Relaxed structures: amorphous Bi37Ta34Zr29 oxide

A learned potential made each cell by melting and quenching, and DFT then relaxed it at 0 K.

A cell of the glass, with its volume free (Bi13O67Ta11Zr10), relaxed in r2SCAN+rVV10:
101
Lattice="11.249 0 0 0 11.249 0 0 0 11.249" pbc="T T T"
O 3.829 9.181 0.044
Zr 6.097 5.297 0.39
O 7.979 6.662 0.406
Ta 6.413 1.736 0.473
O 1.312 4.366 0.541
O 1.663 1.084 0.626
O 9.989 5.099 0.612
O 5.475 3.34 0.73
Ta 0.595 6.041 0.716
O 9.458 9.394 0.666
Ta 3.632 7.317 0.942
Bi 10.907 2.463 1.078
Bi 1.052 10.28 1.151
O 4.092 5.539 1.413
Zr 4.886 10.29 1.381
Bi 3.145 2.677 1.487
O 10.652 0.361 1.728
O 4.743 1.021 1.656
O 7.697 4.304 1.677
O 1.808 7.28 1.767
O 6.666 9.452 1.883
Ta 8.757 6.04 2.131
O 7.258 1.747 2.217
O 10.727 6.448 2.334
O 3.005 10.343 2.384
O 6.407 6.263 2.457
O 4.415 8.225 2.496
Bi 9.003 10.386 2.468
O 1.058 2.708 2.755
O 8.508 7.736 2.92
O 9.716 2.786 3.076
Ta 7.919 3.254 3.328
Zr 6.539 8.064 3.467
O 3.922 2.994 3.601
Bi 4.528 5.085 3.728
O 10.476 9.391 3.698
O 8.668 5.063 3.85
Bi 0.477 7.538 4.072
Zr 3.436 9.41 4.16
O 5.525 9.913 4.293
Zr 0.086 2.668 4.548
O 6.313 3.951 4.473
O 1.455 9.554 4.544
Bi 5.154 1.575 4.71
O 2.655 7.292 4.665
O 10.405 0.671 4.799
O 3.508 0.111 4.91
O 7.936 1.942 4.905
O 5.226 7.381 5.1
O 7.498 8.422 5.342
O 11.142 4.523 5.393
O 1.646 2.161 5.548
Ta 11.009 10.167 5.516
O 4.071 5.19 5.956
Bi 9.611 5.806 6.05
O 10.871 8.282 6.179
Zr 6.062 9.374 6.204
Ta 8.875 1.037 6.288
Ta 3.561 7.031 6.321
Bi 6.37 5.288 6.447
O 3.909 9.033 6.462
Zr 2.562 0.777 6.567
O 9.402 10.484 6.594
O 4.362 1.926 6.711
O 10.278 2.249 6.732
O 6.857 11.233 6.698
O 0.981 10.747 6.838
O 8.336 4.4 7.065
O 5.923 3.781 7.783
O 2.339 7.117 7.793
O 8.156 1.513 8.028
O 4.881 6.768 7.952
O 10.53 6.05 8.058
O 2.131 2.109 8.157
Bi 0.186 3.455 8.158
O 2.832 4.567 8.42
O 5.697 9.774 8.433
Bi 11.012 8.087 8.468
O 3.289 0.071 8.557
Zr 4.144 2.936 8.576
Ta 6.752 0.15 8.747
Zr 7.673 3.3 8.925
Bi 3.57 9.299 8.994
O 8.93 7.764 9.224
O 9.614 3.915 9.347
Ta 3.682 5.983 9.283
O 5.922 1.85 9.376
O 8.214 10.591 9.421
Ta 1.909 0.997 9.843
O 0.242 1.909 9.766
O 7.312 5.034 9.941
O 4.71 4.581 9.994
Zr 9.26 5.81 10.026
O 1.502 10.359 10.173
O 3.413 2.087 10.363
O 11.11 6.91 10.474
O 2.453 6.681 10.649
O 7.948 2.262 10.816
O 5.036 6.965 10.809
Bi 7.765 8.853 10.767
O 6.077 11.15 10.98

A cell of the glass, with its volume free (Bi12O68Ta12Zr10), relaxed in r2SCAN+rVV10:
102
Lattice="11.3111 0 0 0 11.3111 0 0 0 11.3111" pbc="T T T"
O 2.227 2.217 0.21
O 2.098 10.465 0.19
O 0.264 8.21 0.284
Zr 6.074 4.485 0.425
O 7.889 3.625 0.943
Ta 9.493 2.57 1.008
O 4.993 3.064 1.121
O 7.438 10.386 1.063
Ta 3.507 9.673 1.443
Ta 10.687 6.861 1.486
Bi 0.016 10.18 1.496
O 3.638 7.616 1.564
O 0.922 5.708 1.687
O 6.038 6.104 1.778
O 9.752 8.69 1.841
O 3.932 0.276 1.927
O 9.539 0.963 1.981
O 9.077 6.201 2.209
O 1.763 9.225 2.421
O 10.126 3.549 2.5
Bi 7.368 0.647 2.702
Ta 4.963 7.139 2.863
O 4.869 9.221 2.931
O 2.687 2.683 3.158
O 11.152 7.314 3.468
Bi 8.546 4.753 3.639
Ta 3.6 1.192 3.683
O 10.836 10.422 3.786
Bi 0.813 3.684 3.948
O 4 5.829 3.867
O 2.206 0.03 3.99
O 5.473 0.427 4.027
Bi 9.358 8.759 3.995
O 7.696 10.307 4.012
Bi 1.777 7.74 4.133
O 5.05 3.012 4.368
O 6.118 7.638 4.36
Zr 5.801 9.704 4.797
O 7.597 1.71 4.877
O 0.487 1.785 4.943
O 10.292 4.794 4.856
O 8.497 6.606 5.035
Ta 0.606 11.228 5.184
Ta 4.255 4.565 5.32
O 1.257 9.277 5.527
O 2.365 4.142 5.638
O 3.911 9.323 5.555
O 3.918 1.16 5.687
O 6.096 5.132 5.667
Ta 5.816 1.812 5.776
O 0.893 6.512 5.937
Zr 10.191 6.266 6.24
O 9.744 2.693 6.35
Zr 6.915 6.757 6.407
O 6.194 11.257 6.381
Zr 8.7 0.888 6.541
O 10.424 11.084 6.451
O 10.039 8.351 6.585
O 6.506 8.747 6.603
O 1.82 11.309 6.811
O 4.791 3.23 6.947
O 3.882 5.769 6.856
Ta 2.734 9.575 6.963
O 7.047 2.102 7.328
Bi 2.604 2.156 7.342
O 8.512 6.058 7.548
Zr 1.896 5.835 7.562
O 2.442 7.855 7.711
O 11.027 4.982 7.769
O 8.381 10.433 7.759
Ta 10.295 3.154 8.037
Zr 6.166 10.115 8.09
Ta 10.033 9.425 8.159
O 4.16 9.956 8.2
O 5.87 6.551 8.356
O 9.302 1.487 8.493
O 0.609 2.397 8.507
O 2.827 4.245 8.648
Zr 4.776 4.771 8.598
O 0.607 9.633 8.617
O 9.692 7.87 9.142
O 3.019 1.128 9.205
O 8.905 3.912 9.229
Zr 7.525 2.26 9.314
O 6.593 0.373 9.455
O 1.356 6.314 9.537
Zr 9.028 6.009 9.59
O 7.054 9.163 9.718
O 6.023 3.507 9.76
Bi 1.771 8.398 10.05
Bi 1.118 0.923 10.228
O 9.68 10.297 10.173
Bi 5.689 7.473 10.396
O 4.595 5.465 10.543
Ta 7.933 10.704 10.644
O 7.405 6.13 10.668
O 8.297 1.353 11.009
O 10.904 2.816 11.106
Bi 1.142 4.647 11.084
O 10.4 5.728 11.117
Bi 4.172 1.43 11.277
O 4.531 9.541 11.254

A cell of the glass, with its volume free (Bi13O67Ta11Zr10), relaxed in r2SCAN+rVV10:
101
Lattice="11.4415 0 0 0 11.4415 0 0 0 11.4415" pbc="T T T"
O 8.753 0.686 0.047
O 8.436 3.591 0.149
O 2.358 8.305 0.136
O 5.8 10.319 0.116
O 4.917 1.785 0.285
O 3.036 10.778 0.423
Ta 9.617 2.277 0.529
Zr 1.059 9.942 0.498
O 3.278 4.349 0.561
Bi 7.051 5.257 0.566
Zr 7.11 8.667 0.63
O 9.143 6.177 0.814
O 5.105 7.89 0.769
Ta 1.764 3.243 1.144
O 11.363 2.796 1.297
O 8.719 9.127 1.832
O 11.215 7.129 1.932
Bi 4.354 0.57 1.998
O 2.525 1.841 2.116
Bi 2.242 6.484 2.168
O 7.101 6.98 2.252
O 0.442 10.29 2.332
O 9.224 2.158 2.511
O 1.503 4.469 2.639
Zr 9.332 7.044 2.721
O 3.57 8.654 2.738
O 6.359 9.358 2.689
O 4.424 5.974 2.794
Ta 5.184 7.707 2.925
O 7.313 0.235 3.293
Ta 8.054 9.913 3.543
Bi 10.935 3.667 3.733
O 4.511 2.02 3.757
O 9.392 5.402 3.807
O 9.764 11.144 4.047
Ta 0.285 11.151 3.974
O 2.409 11.278 4.017
Ta 8.254 1.7 4.15
O 7.042 3.052 4.104
O 9.382 8.448 4.141
O 0.55 1.609 4.238
O 1.839 6.927 4.259
Zr 2.657 1.86 4.477
Bi 5.219 4.155 4.548
O 5.124 7.887 4.833
Bi 2.922 9.218 5.064
O 9.551 2.658 5.328
O 2.733 3.749 5.265
O 7.331 9.403 5.251
O 0.62 9.908 5.328
O 6.832 5.566 5.436
O 0.079 4.828 5.487
O 7.951 0.847 5.931
Ta 1.194 6.302 5.919
Bi 8.985 5.202 6.039
Zr 6.449 7.37 6.304
Bi 9.965 9.019 6.26
O 11.177 7.282 6.447
O 2.964 1.425 6.473
O 8.558 7.322 6.642
O 4.097 10.419 6.597
O 5.014 3.71 6.695
O 2.482 7.728 6.739
Bi 6.586 10.7 7.078
Zr 2.957 3.478 7.297
Zr 8.968 1.879 7.416
O 1.919 5.33 7.452
O 5.062 6.38 7.486
O 9.733 3.719 7.8
Ta 3.557 0.252 7.927
O 7.198 2.953 7.949
O 6.741 8.657 7.917
O 10.596 0.821 8.172
O 1.183 2.873 8.199
O 7.412 5.727 8.221
Ta 6.052 4.423 8.257
O 9.709 8.879 8.433
O 8.028 0.208 8.607
Bi 3.306 6.903 8.552
O 3.782 2.032 8.784
O 1.992 11.212 8.762
O 3.942 4.547 8.89
O 5.217 11.35 8.853
Zr 8.228 7.563 9.006
Bi 11.253 4.413 9.053
Zr 0.713 1.3 9.421
O 4.121 8.89 9.493
O 9.907 6.454 9.731
Bi 9.685 10.558 9.792
O 5.984 4.034 10.167
O 10.641 2.602 10.267
O 8.056 9.234 10.4
Bi 6.543 0.664 10.45
Zr 4.018 3.232 10.513
O 7.121 6.953 10.73
O 1.991 2.486 10.791
O 0.296 0.062 11.016
O 11.149 8.664 11.062
O 0.646 5.476 11.275
Ta 4.02 9.188 11.278
Ta 10.801 6.792 11.414

A cell of the glass, with its volume free (Bi12O66Ta12Zr9), relaxed in r2SCAN+rVV10:
99
Lattice="11.0992 0 0 0 11.0992 0 0 0 11.0992" pbc="T T T"
O 4.495 1.591 0.028
O 6.971 9.711 0.109
Ta 5.559 11.015 0.238
O 9.709 0.253 0.302
O 1.595 4.859 0.424
O 4.097 9.892 0.641
O 8.798 8.104 0.736
O 5.605 7.017 0.778
Bi 10.571 4.204 0.92
Ta 10.75 7.815 0.899
O 1.558 10.768 0.851
O 8.687 2.708 1.011
Ta 0.111 0.539 1.543
O 0.695 2.352 1.49
O 1.655 7.981 1.481
Zr 8.413 10.081 1.556
Bi 2.765 3.597 1.77
O 6.213 3.016 1.935
O 6.792 0.424 1.98
O 10.449 9.529 2.004
O 3.601 5.789 2.462
Ta 5.025 7.294 2.523
O 10.728 6.874 2.64
O 9.379 0.725 2.743
Ta 7.81 2.219 2.724
O 5.565 9.115 2.69
O 1.238 4.632 3.141
Zr 1.789 6.756 3.235
O 0.683 0.311 3.373
O 8.143 9.429 3.435
Bi 2.563 9.969 3.489
O 6.225 6.376 3.562
O 9.65 2.882 3.701
O 3.499 7.946 3.717
Bi 5.31 4.314 3.928
Zr 6.158 10.521 3.984
O 3.078 3.018 4.093
O 7.42 3.684 4.058
Zr 10.096 8.807 4.069
O 4.333 0.365 4.199
O 1.008 8.502 4.2
O 7.307 1.15 4.4
Ta 10.458 1.337 4.528
Bi 9.298 5.137 4.635
Ta 1.66 4.139 5.035
O 0.986 2.099 5.167
O 2.254 5.936 5.158
O 10.024 10.535 5.174
O 9.4 7.433 5.331
Zr 3.262 1.455 5.645
O 5.914 9.495 5.646
O 2.252 10.601 5.585
O 11.033 4.499 5.721
O 5.086 2.705 5.86
O 5.079 5.314 5.865
O 9.567 1.65 6.214
Bi 7.373 2.446 6.24
O 8.18 5 6.435
Bi 7.444 7.464 6.491
O 2.747 3.562 6.621
Bi 3.943 7.307 6.645
O 4.294 0.308 7.167
Zr 9.284 10.838 7.162
O 7.297 0.565 7.272
Ta 4.633 4.103 7.316
O 8.014 9.314 7.452
Ta 1.803 10.233 7.452
O 2.035 1.149 7.56
O 2.374 8.439 7.56
O 0.013 9.906 7.567
Zr 5.92 10.208 7.596
O 5.531 8.162 7.966
O 6.257 4.77 8.11
O 3.758 5.608 8.203
Bi 0.622 3.188 8.333
O 10.046 4.847 8.399
O 8.451 6.899 8.366
O 4.966 2.632 8.539
Ta 8.142 4.903 8.543
Bi 10.851 6.818 8.695
O 9.704 0.723 8.848
O 1.305 5.26 8.779
O 8.172 2.995 8.916
Zr 3.573 1.262 9.092
O 2.482 10.476 9.317
O 2.455 3.004 9.525
O 5.209 10.826 9.47
Ta 2.799 5.35 10.019
Ta 8.927 1.724 10.209
O 10.546 2.941 10.275
O 2.884 7.179 10.286
O 7.728 5.338 10.376
Bi 7.097 7.516 10.426
O 0.374 8.705 10.448
O 7.148 1.169 10.569
Bi 6.005 3.301 10.818
O 10.523 6.294 10.804
Zr 2.376 9.099 10.879
O 4.208 4.542 10.996

A cell of the glass, with its volume free (Bi13O67Ta11Zr10), relaxed in r2SCAN+rVV10:
101
Lattice="11.378 0 0 0 11.378 0 0 0 11.378" pbc="T T T"
O 5.09 0.508 0.22
O 10.958 1.505 0.182
Bi 2.005 5.891 0.163
Zr 1.649 1.932 0.578
O 4.755 8.795 0.578
Ta 3.947 10.553 0.641
O 9.075 3.392 0.735
Zr 5.79 7.127 0.792
Ta 8.867 7.758 0.846
O 10.475 6.687 0.901
O 5.934 4.196 0.977
O 1.507 8.504 1.06
O 8.52 0.704 1.326
O 3.897 6.15 1.341
O 7.774 6.159 1.344
O 2.496 0.24 1.429
O 2.9 3.355 1.375
O 7.317 8.693 1.759
Ta 9.959 1.792 1.88
O 0.329 2.899 2.011
Ta 0.27 7.753 2.175
Zr 7.755 4.228 2.275
O 9.882 8.635 2.302
Zr 4.591 3.549 2.496
O 1.17 5.998 2.459
O 6.579 2.484 2.573
O 4.903 10.337 2.767
O 5.566 7.36 2.981
O 10.636 0.593 3.22
O 9.294 3.034 3.219
Zr 1.226 4.058 3.329
Bi 3.397 6.835 3.411
Ta 6.379 9.265 3.372
O 5.938 4.791 3.507
O 4.272 1.942 3.671
O 3.222 4.665 3.762
O 0.702 8.206 3.945
O 8.34 5.333 3.979
O 7.654 10.473 4.003
Bi 3.042 11.195 4.148
Bi 6.348 1.428 4.42
O 1.334 2.136 4.352
O 11.237 4.713 4.499
Bi 9.733 7.276 4.56
O 7.57 7.758 4.623
Ta 6.508 6.115 4.729
Ta 11.24 1.007 4.959
O 7.745 2.912 5.239
O 5.612 9.188 5.21
Zr 9.484 4.051 5.321
O 4.76 6.65 5.313
O 3.006 9.229 5.262
O 1.008 10.999 5.394
O 9.881 8.943 5.84
Bi 3.241 2.786 5.903
O 9.699 0.322 6.039
O 3.781 0.578 5.982
O 10.697 2.507 6.064
O 5.419 2.749 6.157
Bi 8.192 10.105 6.213
Bi 0.955 8.936 6.266
O 6.928 5.288 6.352
O 9.801 5.966 6.358
Ta 4.359 8.423 6.445
O 2.625 7.398 6.868
Ta 6.978 3.272 7.123
O 8.911 3.67 7.362
O 1.993 1.858 7.478
O 7.466 1.499 7.593
O 3.38 4.173 7.727
O 4.551 9.698 7.732
Zr 9.538 1.601 7.786
O 4.975 7.037 7.889
O 7.761 8.59 8.133
O 1.654 10.126 8.053
O 1.043 5.247 8.215
Zr 10.616 6.005 8.209
Bi 3.334 0.086 8.263
Zr 3.127 6.117 8.314
O 9.393 10.869 8.544
O 11.08 7.833 8.558
O 11.075 2.632 8.797
O 6.405 4.087 8.755
Bi 6.868 6.501 8.791
Zr 1.723 3.285 8.883
Ta 8.469 9.601 9.57
O 8.896 2.041 9.784
O 9.723 5.028 9.775
O 2.349 7.346 9.821
Bi 1.096 9.106 9.941
O 3.04 4.75 10.053
O 2.511 1.908 10.169
O 7.234 10.733 10.328
Bi 4.998 3.86 10.421
O 5.434 6.012 10.398
O 3.027 10.308 10.408
Ta 10.204 3.329 10.467
O 7.458 7.81 10.701
O 0.69 3.779 10.842
O 9.7 8.986 10.902
Bi 7.215 1.29 11.166

A cell of the glass, with its volume free (Bi12O68Ta12Zr10), relaxed in r2SCAN+rVV10:
102
Lattice="11.3096 0 0 0 11.3096 0 0 0 11.3096" pbc="T T T"
Bi 4.447 6.008 0.01
Ta 1.843 0.643 0.394
Zr 8.059 0.286 0.544
O 6.989 8.472 0.503
O 10.827 3.292 0.552
O 0.52 7.7 0.576
O 11.133 0.427 0.721
O 2.065 4.56 0.68
Ta 10.309 6.274 0.835
Zr 10.755 9.63 0.812
O 3.471 1.28 1.086
O 4.608 3.887 1.094
O 8.592 5.528 1.079
Bi 3.861 9.597 1.153
Bi 6.718 3.925 1.306
O 3.249 7.51 1.519
O 9.445 7.855 1.488
O 5.887 6.194 1.619
O 1.663 10.227 1.559
O 1.314 2.032 1.932
O 9.033 10.39 1.917
O 6.495 0.16 1.976
O 8.734 1.674 2.036
Zr 3.042 3.121 2.021
Zr 7.558 7.211 2.007
Ta 10.674 1.912 2.205
O 11.277 5.817 2.374
Zr 1.87 6.512 2.556
O 11.023 9.07 2.821
O 2.884 4.944 3.35
O 11.089 0.426 3.408
Ta 7.077 0.971 3.521
O 3.336 10.347 3.549
O 10.412 3.14 3.591
O 3.678 2.328 3.737
O 6.681 2.786 3.661
Zr 9.295 9.696 3.745
Zr 1.257 10.035 3.702
O 7.695 8.385 3.784
O 7.958 5.843 3.853
O 1.84 7.929 3.999
O 5.284 6.472 4.488
O 8.493 0.139 4.551
O 5.749 0.292 4.667
Bi 4.515 4.208 4.814
Zr 3.679 0.593 4.896
Bi 8.822 3.876 4.863
Bi 4.062 8.292 5.015
O 10.798 9.765 5.22
O 1.728 0.04 5.323
Ta 7.065 6.779 5.301
Bi 10.935 0.61 5.822
O 10.338 5.09 5.792
Bi 11.022 7.176 5.966
O 4.118 2.186 6.219
O 6.065 8.236 6.17
O 8.743 7.356 6.335
O 4.148 10.402 6.345
O 6.748 5.309 6.442
O 9.861 2.762 6.573
O 3.299 4.615 6.586
O 2.965 7.506 6.688
Bi 6.374 10.321 6.714
O 1.305 2.711 6.825
Ta 11.23 3.895 7.209
O 0.872 5.665 7.235
Ta 3.184 2.784 7.765
O 10.443 11.083 7.842
Ta 2.808 6.045 7.871
O 10.822 7.8 8.04
O 7.537 0.567 8.062
O 3.185 1.026 8.42
Zr 8.752 7.311 8.495
Bi 3.145 10.177 8.465
O 7.274 3.108 8.633
O 4.757 3.399 8.603
Zr 6.357 5 8.585
O 8.517 5.348 8.596
O 7.989 9.33 8.59
O 5.269 9.918 8.611
O 4.497 5.99 8.667
O 10.846 3.558 9.04
O 2.176 4.225 8.993
Ta 9.003 11.042 8.968
O 6.775 7.22 9.157
O 2.093 7.151 9.324
Bi 5.973 1.54 9.422
Ta 0.361 7.721 9.839
O 9.103 1.283 10.129
Bi 8.833 3.493 10.062
Ta 6.365 8.898 10.072
O 0.456 9.526 10.153
O 9.731 7.415 10.3
O 1.51 2.01 10.419
O 0.046 5.632 10.544
O 6.693 10.802 10.543
Ta 0.932 3.849 10.633
O 6.348 4.877 10.601
O 4.625 8.375 10.621
O 9.253 10.196 10.732
O 2.946 10.688 10.668
O 6.96 2.131 11.275
